Relaxed structures: P21/m ZrS3(001) on Fm-3m Mg2Ge(110)

3 cells of ZrS3(001) on 2 of Mg2Ge(110), with [1-10] along [001]; the film is strained by +0.7% and +0.7% in the plane and −0.2% along its normal. The learned potential PET-MAD placed the film on the substrate, for up to three pairs of terminations. DFT then relaxed up to 6 Å on each side of the interface, with the rest of the substrate held and the rest of the film rigid, and the same atoms of each slab alone.

The interface (20 Ge, 40 Mg, 54 S and 18 Zr atoms), relaxed in r2SCAN+rVV10:
132
Lattice="0 6.3425 0 -8.9696 0 0 0 0 60.48" pbc="T T F"
Ge -6.726 3.172 7.2
Ge -2.241 3.172 7.2
Mg -4.484 1.714 7.293
Mg 0.001 1.714 7.293
Mg -4.484 4.628 7.296
Mg 0.001 4.628 7.296
Ge -4.485 0 9.416
Ge 0 0 9.416
Mg -6.727 1.612 9.447
Mg -2.242 1.612 9.447
Mg -6.726 4.731 9.446
Mg -2.241 4.731 9.446
Mg -4.485 1.586 11.714
Mg 0 1.586 11.714
Ge -6.727 3.171 11.714
Ge -2.242 3.171 11.714
Mg -4.485 4.757 11.714
Mg 0 4.757 11.714
Ge -4.485 0 13.956
Ge 0 0 13.956
Mg -6.727 1.586 13.956
Mg -2.242 1.586 13.956
Mg -6.727 4.757 13.956
Mg -2.242 4.757 13.956
Mg -4.485 1.586 16.198
Mg 0 1.586 16.198
Ge -6.727 3.171 16.198
Ge -2.242 3.171 16.198
Mg -4.485 4.757 16.198
Mg 0 4.757 16.198
Ge -4.485 0 18.441
Ge 0 0 18.441
Mg -6.727 1.586 18.441
Mg -2.242 1.586 18.441
Mg -6.727 4.757 18.441
Mg -2.242 4.757 18.441
Mg -4.485 1.586 20.683
Mg 0 1.586 20.683
Ge -6.727 3.171 20.683
Ge -2.242 3.171 20.683
Mg -4.485 4.757 20.683
Mg 0 4.757 20.683
Ge -4.485 0 22.92
Ge 0 0 22.919
Mg -6.727 1.579 22.917
Mg -2.243 1.579 22.912
Mg -6.728 4.764 22.917
Mg -2.242 4.763 22.912
Mg -4.474 1.635 25.121
Mg -0.011 1.631 25.117
Ge -6.727 3.172 25.148
Ge -2.243 3.172 25.15
Mg -4.474 4.711 25.117
Mg -0.011 4.708 25.12
Ge -0.005 6.332 27.249
Ge -4.481 0.011 27.25
Mg -6.755 1.52 27.307
Mg -2.256 1.542 27.348
Mg -6.701 4.823 27.307
Mg -2.228 4.802 27.348
S -7.33 2.276 29.633
S -6.128 4.066 29.633
S -4.438 0.039 29.723
S -2.873 2.283 29.667
S -1.615 4.061 29.667
S -0.051 6.303 29.724
Zr -2.244 0 31.116
Zr -5.136 2.099 31.187
Zr -8.322 4.245 31.188
S -6.729 -0.001 32.096
S -0.745 2.108 32.101
S -3.744 4.234 32.101
S -3.713 1.062 33.048
S -6.728 3.171 32.995
S -0.775 5.282 33.049
Zr -8.223 1.056 33.951
Zr -2.244 3.171 33.951
Zr -5.234 5.285 33.951
S -6.125 0.85 35.503
S -1.344 1.284 35.525
S -0.145 2.965 35.503
S -4.334 3.398 35.525
S -3.135 5.079 35.503
S -7.324 5.512 35.525
S -3.825 0.932 38.547
S -6.814 3.046 38.547
S -0.835 5.16 38.547
S -8.007 1.363 38.57
S -2.028 3.477 38.57
S -5.018 5.591 38.57
Zr -5.909 1.156 40.123
Zr -8.898 3.27 40.123
Zr -2.919 5.384 40.123
S -1.427 1.155 41.013
S -4.416 3.27 41.013
S -7.406 5.384 41.013
S -4.414 0.099 41.985
S -7.404 2.213 41.985
S -1.425 4.328 41.985
Zr -8.901 0.098 42.877
Zr -2.921 2.212 42.877
Zr -5.911 4.326 42.877
S -0.823 2.006 44.43
S -3.813 4.12 44.43
S -6.802 6.234 44.43
S -2.022 0.325 44.451
S -5.011 2.439 44.451
S -8.001 4.553 44.451
S -8.685 0.404 47.497
S -7.492 2.088 47.473
S -2.705 2.518 47.497
S -1.512 4.202 47.473
S -5.695 4.633 47.497
S -4.502 6.316 47.473
Zr -6.586 0.198 49.05
Zr -0.606 2.312 49.05
Zr -3.596 4.426 49.05
S -2.102 0.198 49.954
S -5.092 2.312 49.954
S -8.082 4.426 49.954
S -8.082 1.254 50.903
S -2.103 3.368 50.903
S -5.092 5.482 50.903
Zr -3.599 1.254 51.811
Zr -6.589 3.368 51.811
Zr -0.61 5.482 51.811
S -1.507 1.044 53.369
S -5.687 1.472 53.383
S -4.497 3.158 53.369
S -8.677 3.587 53.383
S -7.487 5.272 53.369
S -2.698 5.701 53.383

The strained slab of P21/m ZrS3(001) alone (54 S and 18 Zr atoms), relaxed in r2SCAN+rVV10:
72
Lattice="0 6.3425 0 -8.9696 0 0 0 0 38.4" pbc="T T F"
S -4.333 0.216 7.334
S -3.138 1.907 7.341
S -7.323 2.329 7.335
S -6.128 4.021 7.34
S -1.343 4.444 7.334
S -0.148 6.135 7.34
Zr -2.242 0.001 8.899
Zr -5.232 2.116 8.899
Zr -8.222 4.23 8.899
S -6.727 0 9.792
S -0.748 2.115 9.792
S -3.737 4.229 9.792
S -3.737 1.058 10.759
S -6.727 3.172 10.759
S -0.747 5.286 10.759
Zr -8.222 1.056 11.65
Zr -2.242 3.171 11.65
Zr -5.232 5.285 11.65
S -6.123 0.85 13.203
S -1.342 1.284 13.225
S -0.143 2.965 13.203
S -4.332 3.398 13.225
S -3.133 5.079 13.203
S -7.322 5.512 13.225
S -3.823 0.932 16.247
S -6.813 3.046 16.247
S -0.833 5.16 16.247
S -8.006 1.363 16.27
S -2.026 3.477 16.27
S -5.016 5.591 16.27
Zr -5.907 1.156 17.823
Zr -8.897 3.27 17.823
Zr -2.917 5.384 17.823
S -1.425 1.155 18.713
S -4.415 3.27 18.713
S -7.405 5.384 18.713
S -4.413 0.099 19.685
S -7.403 2.213 19.685
S -1.423 4.328 19.685
Zr -8.899 0.098 20.577
Zr -2.92 2.212 20.577
Zr -5.91 4.326 20.577
S -0.821 2.006 22.129
S -3.811 4.12 22.129
S -6.801 6.234 22.129
S -2.02 0.325 22.151
S -5.01 2.439 22.151
S -8 4.553 22.151
S -8.683 0.404 25.197
S -7.49 2.088 25.173
S -2.704 2.518 25.197
S -1.511 4.202 25.173
S -5.694 4.633 25.197
S -4.501 6.316 25.173
Zr -6.585 0.198 26.75
Zr -0.605 2.312 26.75
Zr -3.595 4.426 26.75
S -2.1 0.198 27.654
S -5.09 2.312 27.654
S -8.08 4.426 27.654
S -8.081 1.254 28.603
S -2.101 3.368 28.603
S -5.091 5.482 28.603
Zr -3.598 1.254 29.511
Zr -6.588 3.368 29.511
Zr -0.608 5.482 29.511
S -1.506 1.044 31.069
S -5.686 1.472 31.083
S -4.496 3.158 31.069
S -8.676 3.587 31.083
S -7.486 5.272 31.069
S -2.696 5.701 31.083
